Relaxed structures: I4/mmm Sr2ZnN2(001) on R-3m Sb2Te3(0001)

8 cells of Sr2ZnN2(001) on 7 of Sb2Te3(0001), with [100] along [10-10]; the film is strained by −2.5% and −3.5% in the plane and +1.5% along its normal. The learned potential PET-MAD placed the film on the substrate, for up to three pairs of terminations. DFT then relaxed up to 6 Å on each side of the interface, with the rest of the substrate held and the rest of the film rigid, and the same atoms of each slab alone.

The interface (64 N, 42 Sb, 64 Sr, 63 Te and 32 Zn atoms), relaxed in r2SCAN+rVV10:
265
Lattice="0 7.4168 0 -14.9872 -3.7084 0 0 0 69.12" pbc="T T F"
Te -12.841 0 7.102
Te -8.559 0 7.102
Te -4.277 0 7.102
Te -14.982 3.709 7.102
Te -10.7 3.709 7.102
Te -6.418 3.709 7.102
Te -2.136 3.709 7.102
Sb -12.842 -2.469 8.793
Sb -14.983 1.239 8.793
Sb -10.701 1.239 8.793
Sb -6.419 1.239 8.793
Sb -2.137 1.239 8.793
Sb -8.56 4.948 8.793
Sb -4.278 4.948 8.793
Te -14.985 -1.234 10.766
Te -10.703 -1.234 10.766
Te -6.421 -1.234 10.766
Te -12.844 2.474 10.766
Te -8.562 2.474 10.766
Te -4.28 2.474 10.766
Te -2.139 6.183 10.766
Sb -12.846 0 12.733
Sb -8.564 0 12.733
Sb -4.282 0 12.733
Sb 0 0 12.733
Sb -10.705 3.708 12.733
Sb -6.423 3.708 12.733
Sb -2.141 3.708 12.733
Te -12.846 -2.472 14.434
Te -10.705 1.236 14.434
Te -6.423 1.236 14.434
Te -2.141 1.236 14.434
Te -8.564 4.944 14.434
Te -4.282 4.944 14.434
Te 0 4.944 14.434
Te -10.705 -1.236 17.463
Te -6.423 -1.236 17.463
Te -12.846 2.472 17.463
Te -8.564 2.472 17.463
Te -4.282 2.472 17.463
Te 0 2.472 17.463
Te -2.141 6.181 17.463
Sb -12.846 0 19.164
Sb -8.564 0 19.164
Sb -4.282 0 19.164
Sb 0 0 19.164
Sb -10.705 3.708 19.164
Sb -6.423 3.708 19.164
Sb -2.141 3.708 19.164
Te -12.846 -2.472 21.138
Te -10.705 1.236 21.138
Te -6.423 1.236 21.138
Te -2.141 1.236 21.138
Te -8.564 4.944 21.138
Te -4.282 4.944 21.138
Te 0 4.944 21.138
Sb -10.705 -1.236 23.112
Sb -6.423 -1.236 23.112
Sb -12.846 2.472 23.112
Sb -8.564 2.472 23.112
Sb -4.282 2.472 23.112
Sb 0 2.472 23.112
Sb -2.141 6.181 23.112
Te -12.846 0 24.813
Te -8.564 0 24.813
Te -4.282 0 24.813
Te 0 0 24.813
Te -10.705 3.708 24.813
Te -6.423 3.708 24.813
Te -2.141 3.708 24.813
Te -12.846 -2.472 27.842
Te -10.705 1.236 27.842
Te -6.423 1.236 27.842
Te -2.141 1.236 27.842
Te -8.564 4.944 27.842
Te -4.282 4.944 27.842
Te 0 4.944 27.842
Sb -10.705 -1.236 29.543
Sb -6.423 -1.236 29.543
Sb -12.846 2.472 29.543
Sb -8.564 2.472 29.543
Sb -4.282 2.472 29.543
Sb 0 2.472 29.543
Sb -2.141 6.181 29.543
Te -8.57 -0.004 31.548
Te -4.284 -0.008 31.543
Te -0.002 7.41 31.543
Te -12.857 0 31.564
Te -10.705 3.705 31.55
Te -6.421 3.71 31.567
Te -2.147 3.712 31.576
Sb -4.269 4.971 33.434
Sb -0.038 4.972 33.437
Sb -12.808 -2.458 33.469
Sb -6.468 1.247 33.473
Sb -2.142 1.237 33.483
Sb -10.767 1.262 33.454
Sb -8.518 4.972 33.451
Te -10.724 -1.231 35.189
Te -6.447 -1.23 35.237
Te -12.836 2.476 35.227
Te -8.559 2.475 35.179
Te -4.286 2.472 35.152
Te -0.01 2.473 35.155
Te -2.146 6.185 35.257
Sr -11.577 0.65 38.19
Sr -7.827 0.652 38.192
Sr -4.08 0.658 38.197
Sr -0.337 0.658 38.196
Sr -11.575 4.36 38.191
Sr -7.825 4.357 38.189
Sr -4.079 4.359 38.189
Sr -0.336 4.359 38.19
N -13.439 -1.2 38.663
N -9.684 -1.202 38.665
N -5.939 -1.201 38.67
N -13.466 2.508 38.669
N -9.718 2.507 38.664
N -5.963 2.508 38.663
N -2.207 2.51 38.663
N -2.21 6.217 38.674
Zn -13.445 -1.196 40.464
Zn -9.694 -1.198 40.466
Zn -5.947 -1.198 40.471
Zn -13.456 2.511 40.47
Zn -9.708 2.511 40.465
Zn -5.957 2.512 40.464
Zn -2.207 2.513 40.465
Zn -2.209 6.219 40.474
N -13.448 -1.195 42.296
N -9.702 -1.195 42.297
N -5.955 -1.196 42.301
N -13.447 2.513 42.3
N -9.7 2.513 42.296
N -5.954 2.513 42.295
N -2.208 2.513 42.296
N -2.207 6.221 42.303
Sr -11.574 0.658 42.471
Sr -7.827 0.659 42.471
Sr -4.081 0.659 42.473
Sr -0.334 0.659 42.473
Sr -11.574 4.367 42.471
Sr -7.828 4.366 42.471
Sr -4.081 4.366 42.473
Sr -0.334 4.366 42.472
Sr -13.448 -1.195 44.862
Sr -9.701 -1.195 44.862
Sr -5.954 -1.195 44.862
Sr -13.448 2.513 44.862
Sr -9.701 2.513 44.862
Sr -5.954 2.513 44.862
Sr -2.207 2.513 44.862
Sr -2.207 6.221 44.862
N -11.574 0.659 45.088
N -7.828 0.659 45.088
N -4.081 0.659 45.088
N -0.334 0.659 45.088
N -11.574 4.367 45.088
N -7.828 4.367 45.088
N -4.081 4.367 45.088
N -0.334 4.367 45.088
Zn -11.575 0.659 46.915
Zn -7.828 0.659 46.915
Zn -4.081 0.659 46.915
Zn -0.334 0.659 46.915
Zn -11.575 4.367 46.915
Zn -7.828 4.367 46.915
Zn -4.081 4.367 46.915
Zn -0.334 4.367 46.915
N -11.575 0.659 48.743
N -7.828 0.659 48.743
N -4.081 0.659 48.743
N -0.334 0.659 48.743
N -11.575 4.367 48.743
N -7.828 4.367 48.743
N -4.081 4.367 48.743
N -0.334 4.367 48.743
Sr -13.448 -1.195 48.969
Sr -9.701 -1.195 48.969
Sr -5.954 -1.195 48.969
Sr -13.448 2.513 48.969
Sr -9.701 2.513 48.969
Sr -5.954 2.513 48.969
Sr -2.208 2.513 48.969
Sr -2.208 6.222 48.969
Sr -11.574 0.659 51.352
Sr -7.827 0.659 51.352
Sr -4.081 0.659 51.352
Sr -0.334 0.659 51.352
Sr -11.574 4.367 51.352
Sr -7.827 4.367 51.352
Sr -4.081 4.367 51.352
Sr -0.334 4.367 51.352
N -13.448 -1.196 51.578
N -9.701 -1.196 51.578
N -5.954 -1.196 51.578
N -13.448 2.513 51.578
N -9.701 2.513 51.578
N -5.954 2.513 51.578
N -2.208 2.513 51.578
N -2.208 6.221 51.578
Zn -13.448 -1.195 53.405
Zn -9.701 -1.195 53.405
Zn -5.955 -1.195 53.405
Zn -13.448 2.513 53.405
Zn -9.701 2.513 53.405
Zn -5.955 2.513 53.405
Zn -2.208 2.513 53.405
Zn -2.208 6.222 53.405
N -13.448 -1.196 55.233
N -9.701 -1.196 55.233
N -5.954 -1.196 55.233
N -13.448 2.513 55.233
N -9.701 2.513 55.233
N -5.954 2.513 55.233
N -2.208 2.513 55.233
N -2.208 6.221 55.233
Sr -11.574 0.659 55.459
Sr -7.828 0.659 55.459
Sr -4.081 0.659 55.459
Sr -0.334 0.659 55.459
Sr -11.574 4.367 55.459
Sr -7.828 4.367 55.459
Sr -4.081 4.367 55.459
Sr -0.334 4.367 55.459
Sr -13.452 -1.196 57.839
Sr -9.705 -1.196 57.839
Sr -5.959 -1.196 57.839
Sr -13.452 2.513 57.839
Sr -9.705 2.513 57.839
Sr -5.959 2.513 57.839
Sr -2.212 2.513 57.839
Sr -2.212 6.221 57.839
N -11.578 0.658 58.042
N -7.831 0.658 58.042
N -4.084 0.658 58.042
N -0.337 0.658 58.042
N -11.578 4.367 58.042
N -7.831 4.367 58.042
N -4.084 4.367 58.042
N -0.337 4.367 58.042
Zn -11.575 0.66 59.866
Zn -7.828 0.66 59.866
Zn -4.081 0.66 59.866
Zn -0.335 0.66 59.866
Zn -11.575 4.369 59.866
Zn -7.828 4.369 59.866
Zn -4.081 4.369 59.866
Zn -0.335 4.369 59.866
N -11.573 0.658 61.685
N -7.827 0.658 61.685
N -4.08 0.658 61.685
N -0.333 0.658 61.685
N -11.573 4.367 61.685
N -7.827 4.367 61.685
N -4.08 4.367 61.685
N -0.333 4.367 61.685
Sr -13.445 -1.194 62.028
Sr -9.698 -1.194 62.028
Sr -5.951 -1.194 62.028
Sr -13.445 2.515 62.028
Sr -9.698 2.515 62.028
Sr -5.951 2.515 62.028
Sr -2.204 2.515 62.028
Sr -2.204 6.223 62.028

The strained slab of I4/mmm Sr2ZnN2(001) alone (64 N, 64 Sr and 32 Zn atoms), relaxed in r2SCAN+rVV10:
160
Lattice="0 7.4168 0 -14.9872 -3.7084 0 0 0 38.4" pbc="T T F"
Sr -11.574 0.664 7.382
Sr -7.827 0.664 7.382
Sr -4.081 0.664 7.382
Sr -0.334 0.664 7.382
Sr -11.574 4.372 7.382
Sr -7.827 4.372 7.382
Sr -4.081 4.372 7.382
Sr -0.334 4.373 7.382
N -13.449 -1.19 7.663
N -9.702 -1.19 7.663
N -5.955 -1.19 7.663
N -13.449 2.518 7.663
N -9.702 2.518 7.663
N -5.955 2.518 7.663
N -2.208 2.518 7.663
N -2.208 6.226 7.663
Zn -13.448 -1.191 9.485
Zn -9.701 -1.191 9.485
Zn -5.954 -1.191 9.485
Zn -13.448 2.517 9.485
Zn -9.701 2.517 9.485
Zn -5.954 2.517 9.485
Zn -2.207 2.518 9.485
Zn -2.207 6.226 9.485
N -13.447 -1.191 11.307
N -9.7 -1.191 11.307
N -5.954 -1.191 11.307
N -13.447 2.517 11.307
N -9.7 2.517 11.307
N -5.954 2.517 11.307
N -2.207 2.517 11.307
N -2.207 6.225 11.307
Sr -11.573 0.663 11.533
Sr -7.827 0.663 11.533
Sr -4.08 0.663 11.533
Sr -0.333 0.663 11.533
Sr -11.574 4.371 11.533
Sr -7.827 4.371 11.533
Sr -4.08 4.371 11.533
Sr -0.333 4.371 11.533
Sr -13.447 -1.192 13.899
Sr -9.7 -1.192 13.899
Sr -5.953 -1.192 13.899
Sr -13.447 2.517 13.899
Sr -9.7 2.517 13.899
Sr -5.953 2.517 13.899
Sr -2.207 2.517 13.899
Sr -2.207 6.225 13.899
N -11.574 0.662 14.125
N -7.827 0.662 14.125
N -4.08 0.662 14.125
N -0.333 0.662 14.125
N -11.574 4.371 14.125
N -7.827 4.371 14.125
N -4.08 4.371 14.125
N -0.333 4.371 14.125
Zn -11.574 0.663 15.953
Zn -7.827 0.663 15.953
Zn -4.08 0.663 15.953
Zn -0.334 0.663 15.953
Zn -11.574 4.371 15.953
Zn -7.827 4.371 15.953
Zn -4.08 4.371 15.953
Zn -0.334 4.371 15.953
N -11.574 0.662 17.78
N -7.827 0.662 17.78
N -4.08 0.662 17.78
N -0.334 0.662 17.78
N -11.574 4.371 17.78
N -7.827 4.371 17.78
N -4.08 4.371 17.78
N -0.334 4.371 17.78
Sr -13.447 -1.192 18.006
Sr -9.7 -1.192 18.006
Sr -5.954 -1.192 18.006
Sr -13.447 2.517 18.006
Sr -9.7 2.517 18.006
Sr -5.954 2.517 18.006
Sr -2.207 2.517 18.006
Sr -2.207 6.225 18.006
Sr -11.573 0.662 20.39
Sr -7.827 0.662 20.39
Sr -4.08 0.662 20.39
Sr -0.333 0.662 20.39
Sr -11.573 4.371 20.39
Sr -7.827 4.371 20.39
Sr -4.08 4.371 20.39
Sr -0.333 4.371 20.39
N -13.447 -1.192 20.615
N -9.7 -1.192 20.615
N -5.954 -1.192 20.615
N -13.447 2.516 20.615
N -9.7 2.516 20.615
N -5.954 2.516 20.615
N -2.207 2.516 20.615
N -2.207 6.225 20.615
Zn -13.447 -1.192 22.442
Zn -9.701 -1.192 22.442
Zn -5.954 -1.192 22.442
Zn -13.447 2.517 22.442
Zn -9.701 2.517 22.442
Zn -5.954 2.517 22.442
Zn -2.207 2.517 22.442
Zn -2.207 6.225 22.442
N -13.447 -1.192 24.27
N -9.7 -1.192 24.27
N -5.954 -1.192 24.27
N -13.447 2.516 24.27
N -9.7 2.516 24.27
N -5.954 2.516 24.27
N -2.207 2.516 24.27
N -2.207 6.225 24.27
Sr -11.574 0.663 24.496
Sr -7.827 0.663 24.496
Sr -4.08 0.663 24.496
Sr -0.333 0.663 24.496
Sr -11.574 4.371 24.496
Sr -7.827 4.371 24.496
Sr -4.08 4.371 24.496
Sr -0.333 4.371 24.496
Sr -13.451 -1.192 26.876
Sr -9.705 -1.192 26.876
Sr -5.958 -1.192 26.876
Sr -13.451 2.516 26.876
Sr -9.705 2.516 26.876
Sr -5.958 2.516 26.876
Sr -2.211 2.517 26.876
Sr -2.211 6.225 26.876
N -11.577 0.662 27.079
N -7.83 0.662 27.079
N -4.083 0.662 27.079
N -0.336 0.662 27.079
N -11.577 4.37 27.079
N -7.83 4.37 27.079
N -4.083 4.37 27.079
N -0.336 4.37 27.079
Zn -11.574 0.664 28.903
Zn -7.827 0.664 28.903
Zn -4.081 0.664 28.903
Zn -0.334 0.664 28.903
Zn -11.574 4.372 28.903
Zn -7.827 4.372 28.903
Zn -4.081 4.372 28.903
Zn -0.334 4.372 28.903
N -11.573 0.662 30.722
N -7.826 0.662 30.722
N -4.079 0.662 30.722
N -0.332 0.662 30.722
N -11.573 4.37 30.722
N -7.826 4.37 30.722
N -4.079 4.37 30.722
N -0.332 4.37 30.722
Sr -13.444 -1.19 31.065
Sr -9.697 -1.19 31.065
Sr -5.95 -1.19 31.065
Sr -13.444 2.518 31.065
Sr -9.697 2.518 31.065
Sr -5.95 2.519 31.065
Sr -2.204 2.518 31.065
Sr -2.204 6.227 31.065
